Relaxed structures from a DFT study of an N vacancy near the interface of Si3N4 on the polar faces of Al0.25Ga0.75N

They can include metastable forms and reference structures, such as a clean host or a free molecule. Learned potentials proposed many of the starting structures, and made any amorphous part.

A periodic cell (Al40Ga110H42N291Si100, net moment 1 μB), relaxed in HSE06:
583
Lattice="11.0371 11.4701 0 -11.9201 11.4701 0 -0.3003 -0.2072 23.7841" pbc="T T T"
H 7.259 10.338 0.025
H -4.02 10.349 0.059
N 0.061 6.626 0.52
N 9.756 12.679 0.464
N -0.418 18.083 0.525
N -2.8 15.849 0.588
N -2.312 4.424 0.675
N 3.294 5.731 0.724
N 0.745 3.55 0.832
N 2.134 8.904 0.834
N -7.184 11.072 0.776
N 4.293 11.104 0.766
N -4.967 13.475 0.816
N 6.545 13.462 0.799
N -8.14 14.161 0.832
N 3.388 14.19 0.818
N 5.634 16.502 0.75
N -6.051 16.592 0.761
N 1.67 20.361 0.849
N -1.375 21.139 0.824
N -3.173 7.383 0.922
N -6.238 8.042 0.92
N -0.941 9.703 0.887
N 0.335 14.979 0.865
N -3.655 18.85 0.884
N 5.224 8.083 1
N 7.461 10.438 1.008
N -10.294 11.873 0.966
N 1.174 11.901 1.005
N -1.809 12.693 1.034
N 2.653 17.277 0.973
N -4.004 10.43 1.062
Ga 8.294 13.977 1.242
Al 0.401 1.674 1.347
Ga 1.818 7.051 1.278
Ga -1.347 7.885 1.347
Al 9.247 10.97 1.311
Ga -3.185 13.92 1.302
Ga -4.162 17.024 1.291
Ga -1.802 19.301 1.313
Ga -0.547 4.884 1.396
Ga -3.662 5.588 1.434
Al 0.812 10.206 1.447
Ga -5.383 11.755 1.432
Ga 6.086 11.763 1.427
Ga 2.895 12.388 1.447
Ga -6.258 14.682 1.377
Ga 5.234 14.67 1.393
Ga -1.011 16.3 1.363
Ga 1.326 18.508 1.373
Al 0.381 21.643 1.424
Ga 2.56 4.045 1.471
Ga -7.588 9.32 1.498
Ga 3.889 9.392 1.525
Al -2.241 11.008 1.492
Ga -8.565 12.327 1.459
Al -0.103 13.137 1.454
Ga 2.128 15.566 1.472
Al 4.312 17.743 1.456
Ga -4.499 8.646 1.554
Ga 7 8.656 1.567
Al 4.808 6.376 1.688
N -2.688 2.52 3.248
N 9.223 10.941 3.23
N 0.357 1.762 3.264
N -0.519 4.845 3.303
N 1.781 7.074 3.277
N -1.367 7.827 3.304
N -3.195 14.015 3.345
N -0.986 16.308 3.291
N -4.145 17.023 3.277
N -1.838 19.304 3.278
N 0.406 21.541 3.332
N 2.569 4.092 3.384
N -3.66 5.549 3.36
N -7.594 9.319 3.425
N 3.893 9.34 3.442
N 0.859 10.059 3.352
N -2.276 10.881 3.386
N -5.408 11.673 3.388
N 6.083 11.682 3.374
N -8.442 12.426 3.396
N 3.055 12.433 3.394
N -0.05 13.234 3.377
N -6.294 14.803 3.351
N 5.214 14.796 3.354
N 2.132 15.533 3.419
N 4.378 17.801 3.378
N 1.275 18.58 3.372
N 4.778 6.352 3.498
N -4.543 8.604 3.465
N 6.938 8.623 3.469
Ga -2.288 4.292 3.948
Ga -10.248 11.908 3.921
Ga 1.25 11.917 3.946
Ga -1.841 12.724 3.914
Ga 9.652 12.714 3.937
Ga 6.55 13.492 3.927
Ga -2.757 15.773 3.944
Al 2.592 17.303 3.921
Ga -1.387 21.105 3.925
Ga 0.787 3.521 3.962
Al 3.016 5.824 4.015
Ga -0.023 6.601 3.969
Ga -3.154 7.343 3.98
Al -6.273 8.076 4.021
Al 2.141 8.846 3.989
Ga -0.933 9.633 3.981
Ga -4.051 10.423 4.018
Ga 7.454 10.447 3.977
Ga -7.142 11.138 4.045
Ga -4.952 13.486 3.954
Ga -8.025 14.224 3.993
Ga 3.453 14.234 3.997
Ga 0.355 15.002 3.986
Al -5.83 16.511 3.989
Al 5.639 16.53 3.974
Ga -0.494 18.064 3.977
Ga -3.607 18.792 3.952
Al 1.685 20.317 3.998
Al 5.213 8.126 4.069
Ga 4.342 11.168 4.052
N -1.385 1.227 5.888
N 0.774 3.541 5.911
N -2.228 4.3 5.896
N 2.984 5.836 5.893
N -0.02 6.555 5.922
N -3.146 7.358 5.917
N -6.295 8.128 5.901
N 5.192 8.136 5.928
N 2.165 8.83 5.892
N -9.323 8.851 5.9
N -0.936 9.639 5.922
N 7.422 10.458 5.925
N -10.236 11.928 5.893
N 1.26 11.92 5.918
N -1.833 12.701 5.906
N -4.961 13.426 5.928
N 6.544 13.429 5.899
N -8.042 14.224 5.931
N 3.451 14.223 5.938
N 0.329 15.027 5.941
N -2.681 15.788 5.905
N -5.818 16.511 5.869
N 5.662 16.513 5.859
N 2.553 17.316 5.851
N -0.482 18.029 5.933
N -3.595 18.824 5.896
N -1.394 21.117 5.877
N -4.079 10.45 5.963
N -7.125 11.127 5.996
N 4.369 11.131 5.997
Ga -2.719 2.498 6.51
Ga 2.557 4.036 6.55
Al -0.498 4.8 6.516
Ga -3.61 5.557 6.497
Ga 4.777 6.32 6.533
Al 1.712 7.093 6.518
Ga -1.368 7.864 6.538
Ga -4.511 8.639 6.518
Ga 6.987 8.646 6.512
Al -7.594 9.362 6.53
Al 3.889 9.369 6.535
Ga -10.656 10.139 6.547
Ga -2.275 10.923 6.54
Ga 9.211 10.916 6.544
Al 6.106 11.685 6.538
Ga -0.067 13.208 6.548
Ga -3.167 13.971 6.501
Ga -6.264 14.726 6.55
Ga 5.224 14.73 6.533
Ga 2.122 15.526 6.528
Al -0.948 16.276 6.527
Ga -4.05 17.03 6.51
Ga 4.325 17.79 6.516
Al 1.271 18.562 6.487
Ga -1.816 19.337 6.526
Ga 0.378 1.733 6.557
Ga 0.834 10.14 6.56
Al -5.389 11.682 6.553
Ga -8.477 12.43 6.569
Ga 3.01 12.439 6.575
N -0.488 4.785 8.412
N -3.653 5.549 8.431
N 1.721 7.088 8.393
N -7.563 9.329 8.42
N 3.922 9.327 8.418
N 6.098 11.683 8.438
N -0.933 16.264 8.424
N -4.101 17.026 8.441
N 1.278 18.565 8.379
N 0.413 1.699 8.525
N -2.721 2.498 8.45
N 2.605 4 8.498
N -6.655 6.314 8.475
N 4.823 6.311 8.485
N -1.376 7.898 8.476
N -4.538 8.62 8.459
N 6.951 8.624 8.452
N -10.639 10.188 8.519
N 0.85 10.184 8.528
N -2.272 10.911 8.498
N 9.212 10.912 8.494
N -5.396 11.686 8.454
N -8.503 12.47 8.531
N 2.986 12.471 8.532
N -0.024 13.171 8.527
N -3.172 13.975 8.454
N -6.301 14.755 8.504
N 5.192 14.752 8.49
N 2.171 15.479 8.488
N -1.82 19.378 8.47
Ga -2.283 4.306 9.024
Al -5.375 5.031 9.048
Ga -0.046 6.595 9.029
Ga -3.17 7.354 9.016
Al -6.262 8.088 9.03
Al 5.227 8.088 9.029
Ga -2.724 15.78 9.026
Ga -0.484 18.073 9.029
Ga -3.605 18.826 9.026
Ga -1.392 1.231 9.11
Ga 0.837 3.509 9.139
Ga 3.02 5.808 9.099
Ga -9.331 8.854 9.112
Ga 2.156 8.852 9.109
Ga -4.057 10.409 9.085
Ga 7.43 10.406 9.088
Ga -7.175 11.131 9.078
Ga 4.312 11.133 9.068
Ga -1.835 12.706 9.095
Ga -4.943 13.469 9.095
Ga 6.54 13.466 9.09
Al -8.027 14.222 9.12
Al 3.457 14.229 9.102
Ga 0.4 14.986 9.126
Al -5.815 16.5 9.062
Ga 2.575 17.287 9.09
Ga -0.924 9.69 9.181
Al -10.209 11.919 9.167
Al 1.276 11.925 9.161
Ga -1.364 21.158 9.193
N -2.286 4.306 10.947
N -5.351 4.997 10.939
N -0.023 6.631 10.946
N -3.139 7.377 10.922
N -6.271 8.087 10.915
N 5.221 8.078 10.913
N -2.721 15.787 10.947
N -3.574 18.843 10.933
N 2.966 5.831 11.044
N -4.055 10.414 11.049
N 7.437 10.403 11.049
N -7.217 11.048 11.02
N 4.272 11.04 11.006
N -1.851 12.765 11.04
N -8.019 14.232 11.019
N 3.467 14.232 10.998
N -5.789 16.466 10.954
N 2.522 17.319 11.037
N -0.46 18.114 10.953
N -1.409 1.289 11.053
N 0.819 3.491 11.134
N -9.306 8.806 11.081
N 2.186 8.789 11.06
N -10.241 11.917 11.085
N 1.251 11.921 11.081
N 6.6 13.443 11.057
N -4.885 13.452 11.066
N 0.384 14.97 11.127
N -0.921 9.749 11.197
N -1.363 21.218 11.213
Ga -0.515 4.856 11.523
Ga -6.695 6.274 11.55
Ga -0.949 16.336 11.524
Al 0.353 1.701 11.65
Al -2.691 2.572 11.573
Ga -3.621 5.615 11.576
Ga 4.786 6.268 11.556
Ga -1.384 7.897 11.594
Ga -4.498 8.597 11.555
Ga 6.99 8.589 11.57
Al -7.558 9.264 11.601
Al 3.932 9.256 11.592
Ga -5.458 11.641 11.606
Ga 6.031 11.629 11.592
Al -0.086 13.178 11.631
Al -3.131 14.051 11.56
Ga -6.25 14.696 11.636
Ga 5.233 14.694 11.62
Ga -4.053 17.083 11.592
Ga -1.822 19.366 11.616
Al 1.664 7.062 11.661
Ga -2.348 11.027 11.738
Ga -8.457 12.43 11.722
Ga 3.039 12.433 11.701
Al 1.225 18.544 11.685
Ga 2.604 4.052 11.796
Ga 0.951 10.109 11.826
Ga 9.135 11.02 11.759
Ga 2.175 15.53 11.772
Ga -10.539 10.118 11.87
H 0.25 1.499 13.232
H -0.208 12.983 13.209
H -8.284 12.582 13.298
H 3.295 12.593 13.279
N -2.529 2.934 13.379
N -0.687 5.184 13.445
N -6.443 6.118 13.441
N -4.5 8.29 13.441
N -5.818 11.532 13.448
N 5.683 11.482 13.427
N -2.972 14.422 13.359
N -3.405 5.76 13.49
N 5.015 6.098 13.451
N 1.384 7.136 13.531
N -1.495 7.8 13.483
N 6.99 8.268 13.457
N 4.079 8.669 13.53
N -1.118 16.675 13.454
N -3.838 17.223 13.511
N -1.939 19.284 13.509
N -7.427 8.697 13.55
N 2.56 15.763 13.637
N 0.94 18.638 13.561
N 2.952 4.273 13.681
N 1.641 9.814 13.722
N 5.171 14.607 13.717
N -9.901 9.849 13.823
N -2.897 11.476 13.782
N 8.6 11.46 13.807
N -6.34 14.623 13.765
H -0.02 4.523 13.87
Si -2.329 4.557 13.923
H -7.222 9.629 13.941
H 4.267 9.603 13.924
H 6.146 14.854 13.916
Si -2.753 16.026 13.934
H -0.437 16.019 13.862
Si -3.095 7.408 13.992
Si -5.991 7.631 14.031
Si 5.499 7.606 14.036
H -5.369 14.894 13.956
Si -3.526 18.864 14.025
Si -0.224 6.825 14.095
Si -0.666 18.317 14.131
H 0.09 14.145 14.242
Si -7.37 16.133 14.226
Si 4.159 16.13 14.195
H 0.467 2.651 14.314
Si 2.4 8.323 14.266
H -2.14 10.98 14.311
Si 1.937 19.83 14.321
H 9.346 10.975 14.358
Si 5.206 12.821 14.448
Si -4.506 11.212 14.495
Si 6.978 11.174 14.497
Si -6.256 12.86 14.495
Si -3.04 13.2 14.532
Si 8.422 13.182 14.561
N 0.562 3.394 15.015
Si 0.973 10.585 15.01
N 0.187 14.87 14.962
Si 2.175 3.916 15.149
Si -10.563 10.619 15.128
Si 1.794 15.403 15.105
N 6.849 12.845 15.154
N -4.605 12.881 15.165
N 1.171 12.254 15.282
N -0.743 10.628 15.362
N -10.363 12.29 15.431
N -1.235 22.136 15.523
N -2.277 4.305 15.589
N -2.671 15.747 15.598
N 5.685 7.65 15.748
N -5.799 7.693 15.739
N -3.036 7.861 15.693
N -1.73 13.303 15.664
N 2.985 14.233 15.682
N -3.472 19.271 15.741
N -1.361 1.833 15.765
N -0.409 6.765 15.843
N -4.878 10.221 15.81
N 6.611 10.166 15.804
N -7.229 12.017 15.803
N 4.256 11.954 15.755
N -8.538 14.275 15.787
N 2.812 8.032 15.948
N 4.324 16.322 15.924
N -0.843 18.249 15.884
Si -0.862 3.455 16.02
N -8.669 8.071 16.011
Si -0.461 12.25 15.978
Si -1.219 14.922 15.98
N -7.219 16.366 15.959
Si 2.629 12.666 16.095
Si -0.083 0.807 16.157
H -2.448 5.092 16.2
Si -8.867 12.698 16.184
H -2.848 16.52 16.225
N 1.57 16.761 16.229
N 1.929 5.244 16.292
Si -4.451 8.618 16.282
Si 7.032 8.564 16.31
N 1.292 9.97 16.638
Si -1.698 7.566 16.714
Si -7.102 7.972 16.745
Si 4.358 7.963 16.703
N -10.219 10.01 16.759
Si -6.201 10.919 16.807
Si 5.283 10.874 16.777
Si 4.159 14.83 16.811
Si -2.161 18.968 16.806
H 6.03 13.519 16.928
Si -7.329 14.888 16.873
Si 3.429 5.45 17.05
Si 0.458 5.753 17.003
Si -0.359 10.146 16.988
H -5.442 13.6 17.024
Si 3.064 16.885 17.034
Si 0.11 17.254 16.986
Si -0.838 21.637 17.138
N 4.219 9.595 17.34
Si 2.497 9.154 17.408
N -7.246 9.619 17.369
N -0.737 15.713 17.397
N -0.427 4.212 17.468
Si -8.972 9.183 17.453
N 5.298 13.839 17.565
N -6.181 13.927 17.646
H -4.716 6.041 17.681
N -1.197 8.921 17.706
N -0.501 11.726 17.667
N 2.15 12.849 17.726
N -9.293 12.875 17.834
H -5.105 17.221 17.848
N -1.66 20.355 17.786
N -0.157 0.292 17.865
N -2.127 6.423 17.907
N 3.955 6.794 17.929
H -2.933 13.669 17.933
N 3.652 18.197 17.942
N 7.052 8.726 18.027
N -4.421 8.803 17.994
N 3.127 15.495 18.031
N -2.57 17.805 18.017
N 3.575 4.093 18.128
N 6.385 11.576 18.051
N -5.13 11.655 18.07
H 1.565 12.127 18.117
H -9.896 12.166 18.224
N 0.517 6.79 18.407
N 0.161 18.246 18.431
H 8.277 13.613 18.522
Si -3.593 5.992 18.628
N -2.139 13.672 18.565
Si 7.339 10.329 18.746
Si -4.138 10.413 18.711
Si 2.316 14.209 18.744
Si -1.716 15.359 18.806
Si -4.007 17.224 18.831
Si -1.446 3.891 18.892
Si -9.132 14.235 18.856
N -1.845 2.206 18.959
Si -1.492 12.162 18.974
Si 5.426 12.769 19.021
Si -6.104 12.837 19.099
N -3.133 4.441 19.192
Si -0.977 6.512 19.197
N -9.354 8.865 19.19
N 2.051 8.88 19.154
N -2.494 10.726 19.21
Si -1.342 17.953 19.247
Si 9.892 12.14 19.26
N -3.38 15.72 19.335
Si -1.388 9.332 19.406
N 8.958 10.654 19.353
Si -1.823 20.752 19.486
Si 4.064 6.425 19.643
Si 6.489 8.06 19.589
Si -4.97 8.159 19.558
Si 3.854 17.776 19.668
Si 1.456 7.345 19.769
N -6.941 11.385 19.849
N 4.55 11.362 19.815
N 1.012 14.557 19.811
Si 1.166 18.754 19.78
N 1.43 3.067 19.889
N -0.561 4.98 19.914
N 3.515 13.696 19.855
N -7.854 13.765 19.916
N -0.874 16.415 19.904
N -6.842 16.535 19.948
N 4.994 16.379 20.027
N 2.409 5.96 20.109
N -3.995 6.87 20.077
N -1.618 7.81 20.115
N -6.571 7.953 20.123
N 4.843 7.962 20.116
N 2.156 17.369 20.119
N 6.642 9.7 20.19
N -4.808 9.776 20.169
N 5.997 13.955 20.24
N -4.469 18.244 20.181
N -2.041 19.23 20.172
Si -4.369 4.062 20.299
N 1.707 11.82 20.315
N -0.065 9.945 20.387
Si -9.748 10.081 20.427
Si 1.688 10.102 20.399
N -9.762 11.828 20.361
N -5.476 14.019 20.397
N -0.461 21.367 20.421
Si 1.115 4.701 20.457
Si 0.779 16.153 20.487
Si 3.346 12.176 20.637
N -0.929 12.555 20.613
Si -3.892 14.653 20.638
Si 4.48 14.827 20.598
Si -6.687 9.747 20.671
Si 4.779 9.734 20.651
Si -8.122 12.225 20.665
Si -6.908 14.986 20.695
Si 0.703 13.125 20.807
Si 1.103 1.6 20.896
H -0.443 10.763 20.872
H -0.835 22.162 20.948
N -0.513 0.949 20.968
Si -2.804 7.391 21.295
Si -3.23 18.805 21.331
H -0.308 19.667 21.342
N 0.616 7.427 21.417
H 0.052 8.275 21.404
N 0.25 18.816 21.385
N -8.346 9.89 21.542
N 3.11 9.905 21.51
Si -2.366 13.09 21.502
Si -4.197 10.104 21.772
Si 7.258 10.053 21.78
N -4.148 4.345 22.037
N -3.458 11.716 21.998
N 7.928 11.718 22.024
N 0.76 4.841 22.178
N -1.949 6.039 22.198
N -3.301 8.723 22.182
N 8.199 8.707 22.194
N 4.044 15.109 22.237
N 0.39 16.281 22.202
N -2.365 17.459 22.182
N 5.517 10.122 22.266
N -5.939 10.164 22.263
H 7.116 12.271 22.318
N -7.866 12.425 22.345
N 3.652 12.415 22.308
N -7.743 15.185 22.262
Si -1.684 1.249 22.367
N 1.561 2.237 22.43
N -1.4 3.041 22.377
H -6.058 6.145 22.383
H 4.574 6.283 22.444
H -4.218 12.239 22.449
N 1.254 13.729 22.35
N -1.635 14.445 22.407
Si -0.201 6.251 22.479
Si -0.598 17.672 22.487
Si -2.873 15.755 22.57
Si -2.545 4.42 22.687
Si -7.427 10.825 22.813
Si 4.042 10.829 22.798
Si 5.292 16.228 22.777
Si 0.316 3.358 22.886
Si -8.634 13.814 22.905
Si 2.978 13.867 22.882
Si 0.003 14.773 22.926
Si 4.309 5.092 23.273
H 1.907 8.757 23.599
H 1.441 20.145 23.613
H -1.719 20.913 23.586
H -3.526 7.362 23.698
H -6.504 7.891 23.685
H -1.339 9.551 23.654
H -3.995 18.885 23.669
H 4.943 7.865 23.765
